Relaxed structures: C2/m NbTe2(20-1) on Im-3m Ta(110)

2 cells of NbTe2(20-1) on 9 of Ta(110), with [010] along [3-3-1]; the film is strained by +0.7% and −4.3% in the plane and +1.9% along its normal. The learned potential PET-MAD placed the film on the substrate, for up to three pairs of terminations. DFT then relaxed up to 6 Å on each side of the interface, with the rest of the substrate held and the rest of the film rigid, and the same atoms of each slab alone.

The interface (12 Nb, 45 Ta and 24 Te atoms), relaxed in r2SCAN+rVV10:
81
Lattice="-6.6563 2.6896 0 -5.7054 -8.0687 0 0 0 35.84" pbc="T T F"
Ta -9.508 -5.382 6.752
Ta -6.656 -5.382 6.752
Ta -10.459 -2.692 6.752
Ta -7.607 -2.692 6.752
Ta -4.754 -2.692 6.752
Ta -8.557 -0.003 6.752
Ta -5.705 -0.003 6.752
Ta -2.852 -0.003 6.752
Ta -6.656 2.687 6.752
Ta -7.607 -6.725 8.957
Ta -11.411 -4.035 8.957
Ta -8.558 -4.035 8.957
Ta -5.705 -4.035 8.957
Ta -9.509 -1.346 8.957
Ta -6.656 -1.346 8.957
Ta -3.803 -1.346 8.957
Ta -7.607 1.344 8.957
Ta -4.754 1.344 8.957
Ta -9.509 -5.379 11.322
Ta -6.656 -5.379 11.322
Ta -3.804 -5.379 11.322
Ta -7.607 -2.69 11.322
Ta -4.755 -2.69 11.322
Ta -1.902 -2.69 11.322
Ta -5.705 0 11.322
Ta -2.853 0 11.322
Ta 0 0 11.322
Ta -7.605 -6.704 13.613
Ta -11.414 -4.063 13.636
Ta -8.563 -4.015 13.639
Ta -5.7 -4.045 13.587
Ta -2.834 -3.982 13.565
Ta -6.666 -1.361 13.582
Ta -3.817 -1.318 13.599
Ta -0.958 -1.336 13.65
Ta -4.757 1.363 13.65
Ta -3.731 -5.266 15.746
Ta -5.773 -0.108 15.831
Ta -2.873 0.049 15.842
Ta -6.605 -5.355 15.881
Ta -4.77 -2.694 15.937
Ta -9.476 -5.323 15.983
Ta -1.955 -2.677 16.024
Ta -7.574 -2.649 15.984
Ta -6.651 2.648 16.032
Te -4.652 -6.325 18.114
Te -4.981 1.025 18.182
Te -1.764 -0.418 18.343
Te -7.853 -4.868 18.358
Te -8.071 -1.304 18.624
Te -4.802 -2.687 18.764
Nb -9.44 -3.586 20.22
Nb -12.022 -5.435 20.284
Nb -5.778 -5.04 20.27
Nb -5.814 -0.546 20.314
Nb -3.095 1.193 20.316
Nb -2.53 -1.968 20.387
Te -7.006 -2.902 21.635
Te -3.636 -4.209 21.836
Te -6.712 -6.591 22.229
Te -10.017 -5.226 22.24
Te -3.928 -0.625 22.302
Te -7.218 0.732 22.275
Te -5.035 -2.74 25.049
Te -8.363 -1.395 25.049
Te -4.654 -6.165 25.104
Te -7.982 -4.821 25.104
Te -2.028 -0.444 25.592
Te -5.356 0.901 25.592
Nb -3.107 -2.779 26.986
Nb -6.435 -1.434 26.986
Nb -8.776 -6.399 27.106
Nb -12.104 -5.054 27.106
Nb -5.943 -4.592 27.056
Nb -9.271 -3.247 27.056
Te -4.158 -0.674 28.547
Te -7.486 0.671 28.547
Te -3.885 -4.333 29.011
Te -7.214 -2.989 29.011
Te -6.857 -6.454 29.058
Te -10.185 -5.109 29.058

The strained slab of C2/m NbTe2(20-1) alone (12 Nb and 24 Te atoms), relaxed in r2SCAN+rVV10:
36
Lattice="-6.6563 2.6896 0 -5.7054 -8.0687 0 0 0 24" pbc="T T F"
Te -4.436 -6.153 6.62
Te -7.763 -4.807 6.621
Te -1.705 -0.196 6.683
Te -5.033 1.148 6.684
Te -4.75 -2.481 7.143
Te -8.079 -1.136 7.143
Nb -8.676 -6.642 8.646
Nb -12.008 -5.298 8.646
Nb -5.799 -4.804 8.573
Nb -9.131 -3.457 8.573
Nb -2.498 -1.734 8.736
Nb -5.827 -0.391 8.735
Te -3.548 -4.051 10.107
Te -6.876 -2.706 10.105
Te -6.613 -6.373 10.574
Te -9.941 -5.028 10.573
Te -3.868 -0.393 10.67
Te -7.197 0.951 10.671
Te -4.592 -6.017 13.433
Te -7.92 -4.672 13.433
Te -4.973 -2.592 13.379
Te -8.302 -1.247 13.379
Te -1.967 -0.295 13.922
Te -5.295 1.049 13.922
Nb -3.046 -2.631 15.316
Nb -6.374 -1.286 15.316
Nb -5.387 -7.596 15.435
Nb -8.715 -6.251 15.435
Nb -5.882 -4.444 15.386
Nb -9.21 -3.099 15.386
Te -4.097 -0.525 16.877
Te -7.425 0.819 16.877
Te -3.824 -4.185 17.341
Te -7.152 -2.84 17.341
Te -6.796 -6.305 17.387
Te -10.124 -4.961 17.387
